Relaxed structures from a DFT study of gaseous B(CF3)2; name: bis(trifluoromethyl)boron

They can include metastable forms and fragments. An ion may have rearranged or come apart. Learned potentials proposed many of the starting structures.

The neutral form of B(CF3)2 (1 B, 2 C and 6 F atoms, doublet), relaxed in ωB97X-D3(BJ):
9
pbc="F F F"
B 0.005 -0.514 -0.646
F 0.888 1.685 0.027
C 0.186 1.051 -0.93
F -1.061 1.579 -0.952
F 0.771 1.335 -2.103
F 1.058 -1.278 1.333
C -0.185 -1.145 0.812
F -0.763 -2.355 0.82
F -0.899 -0.359 1.639

The cation of B(CF3)2 (1 B, 2 C and 6 F atoms, charge +1, singlet), relaxed in ωB97X-D3(BJ):
9
pbc="F F F"
B -0.028 0.424 0.503
F 1.017 1.236 0.763
C -0.486 0.791 -1.112
F -1.322 1.688 -1.347
F 0.014 0.299 -2.157
F 1.256 -1.551 1.569
C 0.517 -1.199 0.626
F 0.17 -2.159 -0.111
F -1.138 0.47 1.267

The anion of B(CF3)2 (1 B, 2 C and 6 F atoms, charge -1, triplet), relaxed in ωB97X-D3(BJ):
9
pbc="F F F"
B 0.103 0.682 -0.483
F 0.026 0.509 2.015
C -0.683 0.846 0.875
F -1.109 2.128 1.114
F -1.832 0.083 0.993
F -0.209 -1.707 -1.172
C 0.707 -0.686 -0.988
F 1.648 -1.265 -0.154
F 1.348 -0.59 -2.199
